Relaxed structures from a DFT study of one Pt atom on free-standing graphene with a single C vacancy

They can include metastable forms and reference structures, such as a clean host or a free molecule. Learned potentials proposed many of the starting structures, and made any amorphous part.

A slab (C71Pt), relaxed in r2SCAN+rVV10:
72
Lattice="14.7285 0 0 -7.3642 12.7552 0 0 0 14" pbc="T T F"
C 7.361 0 6.139
C -2.459 5.671 6.148
C 2.453 5.671 6.149
C -1.231 6.378 6.124
C 1.224 6.378 6.125
C 3.68 6.376 6.14
C 11.042 6.376 6.137
C -3.684 7.791 6.148
C -1.23 7.794 6.094
C 1.223 7.794 6.097
C -2.457 8.502 6.123
C -0.004 8.503 6.087
C 2.45 8.501 6.13
C -0.004 9.919 6.096
C -1.23 10.628 6.124
C 1.222 10.628 6.129
C -1.228 12.045 6.148
C 4.916 0.001 6.23
C 9.805 0.001 6.237
C 4.91 1.418 6.243
C 7.361 1.417 6.155
C 9.811 1.418 6.247
C 6.133 2.127 6.175
C 8.588 2.127 6.177
C 3.682 3.545 6.243
C 6.135 3.543 6.167
C 8.587 3.543 6.168
C 11.039 3.545 6.245
C 2.458 4.259 6.231
C 4.907 4.25 6.176
C 7.361 4.251 6.156
C 9.814 4.25 6.177
C 12.263 4.259 6.232
C -0.004 5.673 6.16
C 4.906 5.668 6.156
C 7.361 5.666 6.17
C 9.815 5.668 6.155
C 6.134 6.376 6.179
C 8.587 6.376 6.178
C 3.676 7.791 6.154
C 6.132 7.789 6.25
C 8.589 7.789 6.247
C 4.902 8.493 6.239
C 9.819 8.493 6.233
C -2.454 9.918 6.159
C 2.447 9.917 6.168
C 1.221 12.045 6.153
C 3.681 2.126 6.329
C 11.04 2.126 6.334
C -1.238 3.564 6.344
C 1.232 3.564 6.344
C -0.003 4.261 6.285
C 7.36 8.5 6.336
C -4.898 9.902 6.345
C -3.677 10.623 6.284
C 3.669 10.623 6.294
C -3.663 12.041 6.342
C 4.89 9.902 6.353
C 3.655 12.041 6.351
C 2.469 1.427 6.52
C 12.252 1.427 6.523
C 7.361 9.899 6.527
C 1.243 2.163 6.575
C 13.478 2.163 6.575
C 6.11 10.592 6.583
C 8.611 10.593 6.577
C -4.87 12.752 6.574
C 4.863 12.752 6.58
C -0.003 1.582 6.833
C -5.997 11.963 6.835
C 5.99 11.963 6.84
Pt -0.001 0.001 7.913

A slab (C71Pt), relaxed in r2SCAN+rVV10:
72
Lattice="14.7285 0 0 -7.3642 12.7552 0 0 0 14" pbc="T T F"
C 0.69 1.786 5.767
C 1.454 2.164 6.916
Pt -0.05 0.675 7.112
C 2.617 1.406 7.325
C 1.256 3.543 7.396
C -6.029 12.05 7.363
C -4.797 12.741 7.451
C -0.005 4.185 7.584
C 2.466 4.25 7.608
C -6.12 10.662 7.589
C 3.756 2.128 7.654
C 13.332 2.08 7.664
C -1.276 3.473 7.719
C 3.711 3.553 7.682
C -4.903 9.927 7.741
C 7.349 9.97 7.687
C 6.092 10.674 7.749
C -3.62 12.029 7.74
C 5.994 12.078 7.69
C -0.008 5.607 7.771
C 2.45 5.658 7.784
C 1.213 6.34 7.822
C -4.915 8.512 7.846
C 7.35 8.552 7.816
C -3.663 10.616 7.81
C 4.942 1.411 7.914
C 12.141 1.422 7.931
C 12.247 4.222 7.93
C 4.91 4.263 7.872
C -2.472 5.642 7.927
C 4.905 5.686 7.895
C -1.235 6.333 7.885
C 3.673 6.377 7.877
C 6.125 6.405 7.932
C -3.69 7.786 7.917
C 3.667 7.791 7.944
C 6.123 7.824 7.887
C 8.577 7.823 7.866
C -2.458 8.476 7.944
C 4.889 8.515 7.922
C -2.452 9.896 7.947
C 4.88 9.934 7.927
C -2.425 12.745 7.923
C 4.784 12.739 7.93
C 6.13 3.553 8.019
C 7.35 5.691 7.994
C 9.795 5.681 8.018
C 8.572 6.403 7.971
C 11.033 6.369 7.961
C -1.235 7.753 7.952
C 1.209 7.759 7.954
C -0.013 8.469 8.002
C 2.43 8.479 8.003
C 6.136 2.132 8.074
C 10.96 2.136 8.116
C 11.006 3.547 8.072
C 7.346 4.273 8.078
C 9.787 4.269 8.108
C -0.014 9.887 8.094
C 2.424 9.892 8.1
C -1.234 10.606 8.055
C 3.642 10.612 8.066
C -1.226 12.026 8.086
C 3.604 12.025 8.121
C 7.342 1.414 8.203
C 9.756 1.415 8.23
C 8.55 2.134 8.232
C 8.564 3.558 8.162
C 1.201 10.602 8.162
C 1.19 12.027 8.233
C -0.021 12.746 8.204
C 2.395 12.746 8.233
